Relaxed point defects in BaGeLi2S4 (I-42m)

Each is one defect in a periodic cell, named by the atoms that it adds and removes. Nearby atoms may have rearranged, and its site needn't be the most stable one. Unless it was free, the lattice is the bulk crystal's, which may come from another functional.

Ba in place of one S atom (Ba7Ge6Li12S23, charge +2), loosely relaxed in r2SCAN:
48
Lattice="-6.6682 0 8.1414 -6.6682 0 -8.1414 -3.3341 -10.0022 -4.0707" pbc="T T T"
Ba -8.561 -8.717 -10.318
Ge -9.888 -9.671 -7.767
S -8.687 -4.576 -6.773
S -11.42 -8.693 -6.439
Li -10.035 -6.637 -6.006
Li -6.69 -3.179 -5.924
S -7.846 -7.888 -5.383
S -7.727 -1.005 -5.28
S -5.245 -5.375 -5.173
S -12.094 -5.319 -5.187
Ge -13.37 -6.692 -4.056
Ba -9.825 -3.212 -4.067
Ba -9.768 -9.925 -4.011
Ge -6.635 -6.673 -3.999
S -5.291 -7.996 -2.766
Li -3.951 -6.009 -2.85
S -12.22 -8.071 -2.691
S -14.783 -5.591 -2.689
S -7.902 -5.407 -2.713
S -5.418 -1.298 -2.575
Li -13.327 -3.467 -2.311
Li -3.415 -0.026 -2.12
Li -9.962 -6.656 -2.01
Li -10.09 -0.004 -2.02
Li -6.545 -9.983 -1.889
Li -6.676 -3.281 -1.891
S -2.116 -2.307 -1.491
S -11.251 -4.576 -1.386
S -8.672 -8.678 -1.278
S -4.748 -4.589 -1.142
S -8.727 -1.936 -1.128
Ba -0.377 -0.328 -0.358
Ge -3.332 -3.38 0.033
Ge -10.024 -3.349 -0.021
Ba -6.637 -6.712 0.117
Ba -13.191 -6.446 0.167
Li -9.335 -0.658 0.983
S -11.344 -8.769 1.157
S -11.365 -1.986 1.208
S -8.787 -4.612 1.307
S -4.456 -2.01 1.345
Li -6.573 -3.328 1.942
Li -9.999 -6.714 2.036
S -7.814 -1.354 2.677
S -8.061 -8.005 2.859
Ba -10.04 -3.103 3.976
Ge -6.64 -0.004 3.982
S -5.393 -1.308 5.275

Ba in place of one S atom (Ba7Ge6Li12S23, charge +4), loosely relaxed in r2SCAN:
48
Lattice="-6.6682 0 8.1414 -6.6682 0 -8.1414 -3.3341 -10.0022 -4.0707" pbc="T T T"
Ba -9.653 -7.33 -8.779
S -8.67 -4.748 -6.97
S -11.389 -8.761 -6.662
Li -6.559 -9.972 -6.116
Li -6.602 -3.363 -6.056
Li -13.488 -9.953 -5.967
S -7.827 -7.942 -5.513
Li -9.835 -6.498 -5.446
S -12.069 -5.48 -5.353
S -5.186 -5.405 -5.258
S -7.907 -1.259 -5.325
Ba -10.04 -3.319 -4.189
Ge -6.622 -6.697 -4.117
Ba -9.812 -9.974 -3.974
Ge -13.367 -6.72 -4.048
Li -3.793 -6.149 -3.408
Ge -7.36 -0.699 -3.318
S -7.969 -5.441 -2.914
S -5.319 -7.987 -2.795
S -12.113 -7.985 -2.71
S -14.702 -5.508 -2.736
S -5.373 -1.284 -2.726
Li -13.348 -3.346 -2.183
Li -9.96 -6.702 -2.089
Li -6.586 -3.488 -2.005
S -11.18 -4.523 -1.483
S -4.574 -4.73 -1.359
S -2.062 -2.12 -1.398
S -8.512 -1.981 -1.405
S -8.651 -8.715 -1.312
Ge -3.293 -3.401 -0.085
Ge -9.979 -3.287 -0.134
Ba -6.803 -6.649 0.026
Ba -12.841 -6.464 0.055
S -11.221 -1.961 1.142
S -11.212 -8.765 1.23
S -8.723 -4.519 1.19
S -4.537 -2.147 1.223
Li -9.599 -0.219 1.689
Li -9.902 -6.709 1.904
Li -6.576 -3.378 1.946
Li -3.345 -0.045 2.065
S -7.762 -1.34 2.708
S -8.053 -7.946 2.847
Ba -9.904 -3.14 3.965
Ge -6.567 -0.026 4.032
S -5.326 -1.302 5.337
Ba -6.749 -0.127 7.965

Ba in place of one S atom (Ba7Ge6Li12S23, charge +3, atomic moments summing to 0.6 μB), loosely relaxed in r2SCAN:
48
Lattice="-6.6682 0 8.1414 -6.6682 0 -8.1414 -3.3341 -10.0022 -4.0707" pbc="T T T"
Ba -9.623 -7.523 -8.852
S -8.696 -4.802 -6.964
S -11.363 -8.672 -6.734
Li -6.564 -9.973 -6.115
Li -6.625 -3.299 -6.086
Li -13.413 -9.964 -5.992
Li -9.919 -6.541 -5.566
S -7.843 -7.93 -5.479
S -7.845 -1.124 -5.523
S -12.081 -5.43 -5.259
S -5.198 -5.389 -5.252
Ba -9.952 -3.269 -4.162
Ge -6.635 -6.672 -4.103
Ba -9.856 -9.995 -4.036
Ge -13.373 -6.72 -4.002
Li -3.799 -6.131 -3.403
Ge -7.405 -0.725 -3.384
S -7.938 -5.401 -2.868
S -5.296 -1.153 -2.856
S -5.31 -7.99 -2.824
S -12.13 -8.014 -2.678
S -14.724 -5.517 -2.693
Li -13.301 -3.371 -2.183
Li -9.967 -6.672 -2.106
Li -6.552 -3.385 -1.995
S -8.648 -8.704 -1.354
S -4.569 -4.762 -1.352
S -11.16 -4.516 -1.423
S -2.034 -2.146 -1.38
S -8.615 -2.023 -1.301
Ge -3.286 -3.434 -0.079
Ba -6.822 -6.628 0.045
Ge -9.952 -3.3 -0.01
Ba -12.897 -6.466 0.074
S -11.205 -8.772 1.217
S -4.555 -2.17 1.213
S -8.746 -4.598 1.328
S -11.269 -1.998 1.251
Li -9.629 -0.258 1.683
Li -9.909 -6.73 1.937
Li -6.596 -3.396 1.987
Li -3.338 -0.048 1.989
S -7.768 -1.341 2.694
S -8.029 -7.956 2.865
Ba -9.916 -3.127 4.006
Ge -6.557 -0.019 3.998
S -5.303 -1.292 5.303
Ba -6.707 -0.159 7.916

Ba in place of one Li atom (Ba7Ge6Li11S24, charge +1), loosely relaxed in r2SCAN:
48
Lattice="-6.6682 0 8.1414 -6.6682 0 -8.1414 -3.3341 -10.0022 -4.0707" pbc="T T T"
S -8.343 -9.101 -9.391
Ba -6.668 -0.045 -8.138
S -11.187 -8.626 -7.06
S -8.82 -4.706 -7.032
Li -13.346 -9.94 -6.152
Li -6.695 -3.407 -6.154
Li -6.675 -9.989 -6.135
Li -10.004 -6.68 -5.935
S -7.976 -7.934 -5.457
S -12.023 -5.414 -5.467
S -7.91 -1.336 -5.354
S -5.38 -5.41 -5.33
Ge -13.275 -6.655 -4.132
Ge -6.732 -6.685 -4.124
Ba -10.033 -3.336 -4.08
Ba -3.375 -3.265 -4.08
Ge -6.575 -0.102 -4.091
S -14.432 -5.236 -2.877
S -5.556 -8.069 -2.849
S -12.016 -7.952 -2.849
S -7.996 -5.397 -2.842
S -5.442 -1.314 -2.668
Li -6.906 -3.201 -2.156
Li -10.003 -6.679 -2.123
Li -13.266 -3.275 -2.005
Ba -3.328 -6.639 -1.362
S -8.765 -8.718 -1.294
S -11.236 -4.625 -1.34
S -8.79 -1.977 -1.272
S -2.093 -2.046 -1.295
S -5.019 -4.223 -1.15
Ba -13.125 -6.72 0
Ba -6.88 -6.632 0.012
Ge -10.017 -3.342 -0.014
Ge -3.429 -3.2 0.035
Ba -6.617 -0.016 0.009
S -11.245 -8.758 1.346
S -8.764 -4.582 1.329
S -11.332 -2.125 1.261
S -4.567 -1.96 1.447
Li -9.827 -0.195 1.805
Li -6.644 -3.342 1.994
Li -10.001 -6.669 2.102
Li -3.338 -0.001 2.178
S -7.966 -7.936 2.816
S -7.905 -1.323 2.789
Ge -6.667 -0.012 4.078
S -5.362 -1.254 5.37

Ge in place of one S atom (Ba6Ge7Li12S23, charge -2), loosely relaxed in r2SCAN:
48
Lattice="-6.6682 0 8.1414 -6.6682 0 -8.1414 -3.3341 -10.0022 -4.0707" pbc="T T T"
Ba -9.99 -9.963 -12.099
Ge -8.568 -8.614 -9.399
Ge -9.971 -9.958 -8.17
S -8.717 -4.577 -6.857
S -11.413 -8.848 -6.747
Li -6.824 -9.948 -6.422
Li -9.973 -6.813 -6.421
Li -6.709 -3.263 -6.044
S -12.024 -5.413 -5.457
S -7.947 -7.938 -5.397
S -5.403 -5.363 -5.313
S -8.043 -1.344 -5.281
Ba -9.995 -10 -4.123
Ge -6.694 -6.69 -4.053
Ge -13.31 -6.642 -4.11
Ba -10.014 -3.374 -4.086
Ba -3.397 -3.263 -4.043
S -11.98 -7.881 -2.835
S -5.366 -7.897 -2.742
S -7.976 -5.408 -2.75
S -5.524 -1.411 -2.68
Li -13.237 -9.979 -2.052
Li -3.276 -6.582 -2.055
Li -9.992 -6.655 -2.043
Li -6.703 -3.384 -1.98
Li -13.347 -3.285 -2.04
Li -10.032 -0.036 -1.965
S -8.71 -8.741 -1.311
S -11.283 -4.593 -1.331
S -4.613 -4.641 -1.263
S -8.737 -2.092 -1.256
S -2.08 -2.007 -1.293
Ge -9.988 -9.993 0.011
Ba -6.635 -6.74 0.017
Ba -13.302 -6.616 0.009
Ge -10.025 -3.353 0.022
Ge -3.34 -3.317 -0.01
S -11.239 -8.706 1.306
S -8.739 -4.65 1.305
S -4.644 -2.07 1.289
S -11.245 -2.032 1.322
Li -6.682 -3.371 2.031
Li -10.007 -6.653 2.101
Li -3.289 -0.045 2.055
S -7.97 -7.922 2.793
S -7.92 -1.282 2.788
S -7.887 -5.261 5.254
S -5.38 -1.277 5.37

Ge in place of one S atom (Ba6Ge7Li12S23, charge -1, atomic moments summing to 0.5 μB), loosely relaxed in r2SCAN:
48
Lattice="-6.6682 0 8.1414 -6.6682 0 -8.1414 -3.3341 -10.0022 -4.0707" pbc="T T T"
Ba -10.029 -9.997 -12.169
Ge -8.617 -8.642 -9.425
S -8.715 -4.599 -6.864
S -11.387 -8.822 -6.741
Li -6.771 -9.99 -6.297
Li -10.01 -6.751 -6.269
Li -6.7 -3.289 -6.076
S -7.954 -7.947 -5.406
S -12.039 -5.396 -5.431
S -5.395 -5.37 -5.358
S -8.009 -1.321 -5.321
Ge -6.686 -6.677 -4.096
Ge -13.314 -6.635 -4.092
Ba -10.007 -3.352 -4.082
Ba -3.388 -3.273 -4.067
Ge -6.677 0 -4.048
S -11.981 -7.879 -2.823
S -5.385 -7.91 -2.789
S -7.956 -5.41 -2.783
S -5.5 -1.389 -2.668
Li -3.322 -6.553 -2.091
Li -13.338 -3.292 -2.056
Li -9.979 -6.651 -2.047
Li -6.701 -3.38 -1.976
Li -10.03 -0.023 -1.953
S -8.706 -8.732 -1.301
S -11.277 -4.59 -1.31
S -4.618 -4.624 -1.269
S -8.731 -2.082 -1.266
S -2.079 -2.04 -1.306
Ge -9.984 -9.996 0.005
Ba -6.641 -6.726 0.018
Ba -13.297 -6.612 -0.023
Ge -10.012 -3.34 0.019
Ge -3.341 -3.325 0.002
Ba -6.661 -0.007 -0.017
S -11.258 -8.718 1.291
S -8.734 -4.637 1.299
S -4.631 -2.063 1.292
S -11.263 -2.029 1.3
Li -6.674 -3.362 2.029
Li -9.864 0 2.02
Li -3.31 -0.029 2.047
Li -10.001 -6.661 2.074
S -7.972 -7.929 2.823
S -7.913 -1.295 2.795
S -7.898 -5.275 5.281
S -5.381 -1.265 5.382

Ge in place of one Li atom (Ba6Ge7Li11S24, charge +3), loosely relaxed in r2SCAN:
48
Lattice="-6.6682 0 8.1414 -6.6682 0 -8.1414 -3.3341 -10.0022 -4.0707" pbc="T T T"
S -8.917 -8.463 -9.326
Ge -10.204 -9.946 -8.064
S -11.361 -8.661 -6.74
S -8.612 -4.644 -6.744
Li -6.623 -9.977 -6.113
Li -6.639 -3.253 -6.068
Li -9.992 -6.663 -6.024
S -5.332 -5.278 -5.385
S -8.024 -1.197 -5.371
S -7.823 -7.939 -5.227
S -12.181 -5.403 -5.243
Ge -13.368 -6.859 -4.108
Ge -6.636 -6.471 -4.104
Ba -10.024 -3.37 -4.06
S -5.385 -1.151 -2.885
S -5.135 -7.748 -2.844
S -12.106 -7.986 -2.72
S -7.868 -5.32 -2.71
Li -6.805 -3.168 -2.158
Li -9.997 -6.655 -2.069
Ge -3.333 -6.668 -2.033
Li -13.23 -3.22 -2.01
Li -10.038 -0.042 -2.033
S -8.701 -8.723 -1.361
S -11.301 -4.601 -1.314
S -2.045 -2.154 -1.348
S -8.753 -2.022 -1.287
S -4.419 -4.885 -1.185
Ge -9.975 -9.997 -0.048
Ge -10.029 -3.315 -0.012
Ba -6.63 -0.002 -0.007
Ba -13.218 -6.668 0.084
Ba -6.794 -6.688 0.075
Ge -3.153 -3.396 0.079
S -4.66 -2.239 1.172
S -11.256 -8.758 1.273
S -8.782 -4.604 1.293
S -11.303 -2.001 1.267
Li -9.817 -0.128 1.845
Li -6.732 -3.386 2.008
Li -10.015 -6.675 2.062
Li -3.526 -0.229 2.14
S -7.874 -1.305 2.731
S -8.015 -8.051 2.765
Ba -9.998 -3.211 3.99
S -8.196 -5.581 5.302
S -5.363 -1.27 5.306
Ba -6.7 -0.086 8.07

Ge in place of one Li atom (Ba6Ge7Li11S24, charge +1), relaxed in r2SCAN:
48
Lattice="-6.6682 0 8.1414 -6.6682 0 -8.1414 -3.3341 -10.0022 -4.0707" pbc="T T T"
S -8.889 -8.53 -9.45
Ge -10.116 -9.949 -8.148
Ba -6.637 -6.653 -8.097
S -11.343 -8.723 -6.799
S -8.652 -4.604 -6.798
Li -6.678 -9.976 -6.089
Li -10.002 -6.668 -6.146
Li -6.624 -3.313 -6.051
S -7.983 -7.937 -5.368
S -12.03 -5.408 -5.373
S -7.986 -1.271 -5.368
S -5.37 -5.423 -5.267
Ba -9.998 -9.997 -4.069
Ba -10.017 -3.348 -4.053
Ge -13.276 -6.657 -4.046
Ge -6.738 -6.681 -4.045
S -5.374 -1.198 -2.89
S -5.588 -8.073 -2.723
S -12.046 -7.945 -2.735
S -7.952 -5.374 -2.739
S -14.432 -5.269 -2.72
Ge -3.336 -6.659 -2.639
Li -13.318 -9.984 -2.075
Li -6.668 -3.316 -2.102
Li -10.001 -6.662 -2.01
Li -13.232 -3.244 -1.955
Li -10.025 -0.012 -1.974
S -8.738 -8.741 -1.284
S -4.447 -4.827 -1.308
S -8.7 -2.06 -1.28
S -2.059 -2.085 -1.327
S -11.262 -4.594 -1.246
Ge -10.017 -9.995 0.014
Ba -6.714 -6.694 0.04
Ge -3.236 -3.4 -0.002
Ge -9.981 -3.315 0.026
Ba -0.052 -0.031 -0.012
S -4.664 -2.184 1.175
S -11.288 -8.725 1.32
S -8.733 -4.61 1.33
S -11.279 -2.018 1.296
Li -10.007 -6.671 2.075
Li -6.69 -3.366 2.058
Li -3.464 -0.136 2.078
S -7.932 -1.272 2.778
S -7.971 -7.919 2.882
Ba -9.967 -3.289 4.037
S -5.37 -1.249 5.368

Ge in place of one Li atom (Ba6Ge7Li11S24, charge +2, atomic moments summing to 0.7 μB), relaxed in r2SCAN:
48
Lattice="-6.6682 0 8.1414 -6.6682 0 -8.1414 -3.3341 -10.0022 -4.0707" pbc="T T T"
S -8.92 -8.476 -9.404
Ge -10.164 -9.94 -8.112
S -11.364 -8.698 -6.769
S -8.629 -4.617 -6.769
Li -6.651 -9.974 -6.107
Li -9.998 -6.667 -6.1
Li -6.618 -3.296 -6.052
S -7.999 -1.241 -5.373
S -7.925 -7.936 -5.313
S -12.083 -5.405 -5.326
S -5.338 -5.376 -5.297
Ge -13.302 -6.738 -4.065
Ge -6.704 -6.591 -4.066
Ba -10.031 -3.347 -4.053
S -5.378 -1.173 -2.901
S -12.055 -7.968 -2.73
S -5.436 -7.937 -2.736
S -14.58 -5.4 -2.74
S -7.933 -5.346 -2.728
Ge -3.342 -6.667 -2.35
Li -6.75 -3.241 -2.142
Li -9.998 -6.662 -2.038
Li -13.26 -3.248 -1.992
Li -10.046 -0.017 -1.989
S -8.705 -8.741 -1.326
S -4.43 -4.872 -1.264
S -11.293 -4.599 -1.283
S -2.055 -2.11 -1.34
S -8.733 -2.039 -1.287
Ge -3.195 -3.407 0.027
Ge -10.012 -3.316 -0.001
Ba -0.035 -0.059 -0.041
Ba -6.651 -0.009 -0.006
Ba -13.25 -6.664 0.07
Ba -6.767 -6.681 0.07
S -4.651 -2.208 1.168
S -11.258 -8.742 1.295
S -8.765 -4.602 1.313
S -11.286 -2.011 1.285
Li -9.89 -0.054 1.931
Li -6.705 -3.375 2.029
Li -10.009 -6.672 2.056
Li -3.454 -0.157 2.074
S -7.9 -1.292 2.754
S -8 -7.959 2.855
Ba -9.979 -3.255 4.014
Ge -6.651 0 4.052
S -5.373 -1.263 5.351

Ge in place of one Ba atom (Ba5Ge7Li12S24, charge +2, atomic moments summing to 1.3 μB), loosely relaxed in r2SCAN:
48
Lattice="-6.6682 0 8.1414 -6.6682 0 -8.1414 -3.3341 -10.0022 -4.0707" pbc="T T T"
S -8.793 -8.769 -9.403
Ba -6.672 -6.672 -8.12
S -11.306 -8.702 -6.813
S -8.734 -4.624 -6.822
Li -6.687 -3.222 -6.254
Li -10.04 -6.7 -6.093
S -7.942 -7.947 -5.359
S -12.168 -5.481 -5.373
S -5.402 -5.362 -5.417
S -7.937 -1.287 -5.317
Ge -6.615 -6.68 -4.104
Ba -10.023 -3.406 -4.061
Ge -13.401 -6.703 -3.994
Ge -6.707 -0.016 -3.996
S -5.267 -8.041 -2.952
S -7.891 -5.43 -2.78
S -12.119 -7.993 -2.745
S -5.357 -1.268 -2.748
Li -10.006 -6.683 -2.073
Li -3.327 -6.725 -2.102
Li -6.684 -3.335 -2.084
Li -9.931 -0.017 -2.014
Li -13.361 -3.402 -1.934
Li -3.326 -0.006 -1.886
S -8.722 -2.09 -1.372
S -8.711 -8.735 -1.323
S -11.302 -4.661 -1.344
S -4.557 -4.54 -1.321
S -1.949 -1.984 -1.184
Ba -6.655 -6.657 -0.067
Ge -10.057 -3.315 -0.088
Ge -3.31 -3.309 0.049
Ba -6.693 -0.022 -0.015
S -11.404 -1.941 1.041
S -8.786 -4.569 1.256
S -4.625 -2.073 1.325
S -11.167 -8.815 1.431
Li -3.23 -0.056 1.906
Li -10.156 0 1.88
Li -6.71 -3.369 1.989
Li -10.006 -6.587 2.096
S -8.071 -8.054 2.848
S -7.975 -1.28 2.766
Ge -9.842 -9.97 3.16
Ba -10.037 -3.31 4.014
Ge -6.674 -0.003 3.971
S -8.016 -5.402 5.383
S -5.459 -1.211 5.45

Ge in place of one Ba atom (Ba5Ge7Li12S24, charge +1, atomic moments summing to 0.6 μB), relaxed in r2SCAN:
48
Lattice="-6.6682 0 8.1414 -6.6682 0 -8.1414 -3.3341 -10.0022 -4.0707" pbc="T T T"
S -8.751 -8.742 -9.4
Ba -6.689 -6.699 -8.115
S -11.29 -8.711 -6.824
S -8.735 -4.627 -6.835
Li -6.703 -3.218 -6.237
Li -10.023 -6.705 -6.118
S -7.947 -7.96 -5.363
S -12.14 -5.461 -5.38
S -5.413 -5.355 -5.406
S -7.953 -1.302 -5.268
Ge -6.63 -6.689 -4.102
Ba -10.022 -3.393 -4.076
Ba -3.388 -3.307 -4.119
Ge -13.392 -6.704 -4.032
Ge -6.67 0 -4.031
S -5.287 -8.01 -2.931
S -12.109 -7.987 -2.769
S -7.917 -5.436 -2.786
S -5.371 -1.276 -2.741
Li -13.498 -9.991 -2.176
Li -3.319 -6.758 -2.121
Li -10.008 -6.681 -2.08
Li -6.678 -3.348 -2.077
Li -9.925 -0.011 -2.026
Li -13.374 -3.389 -1.928
Li -3.335 -0.017 -1.911
S -8.728 -2.092 -1.357
S -8.716 -8.744 -1.325
S -11.303 -4.653 -1.332
S -4.578 -4.585 -1.313
S -1.989 -2.005 -1.193
Ba -6.651 -6.684 -0.059
Ge -10.055 -3.317 -0.06
Ge -3.331 -3.331 0.03
Ba -6.689 -0.024 -0.021
S -11.386 -1.964 1.088
S -8.765 -4.583 1.254
S -4.631 -2.073 1.316
S -11.18 -8.797 1.418
Li -3.197 -0.055 1.891
Li -6.705 -3.366 1.988
Li -10.014 -6.58 2.099
S -8.038 -8.015 2.784
S -7.973 -1.277 2.779
Ge -9.841 -9.897 3.233
Ge -6.672 -0.001 3.994
S -8.003 -5.404 5.358
S -5.462 -1.2 5.476
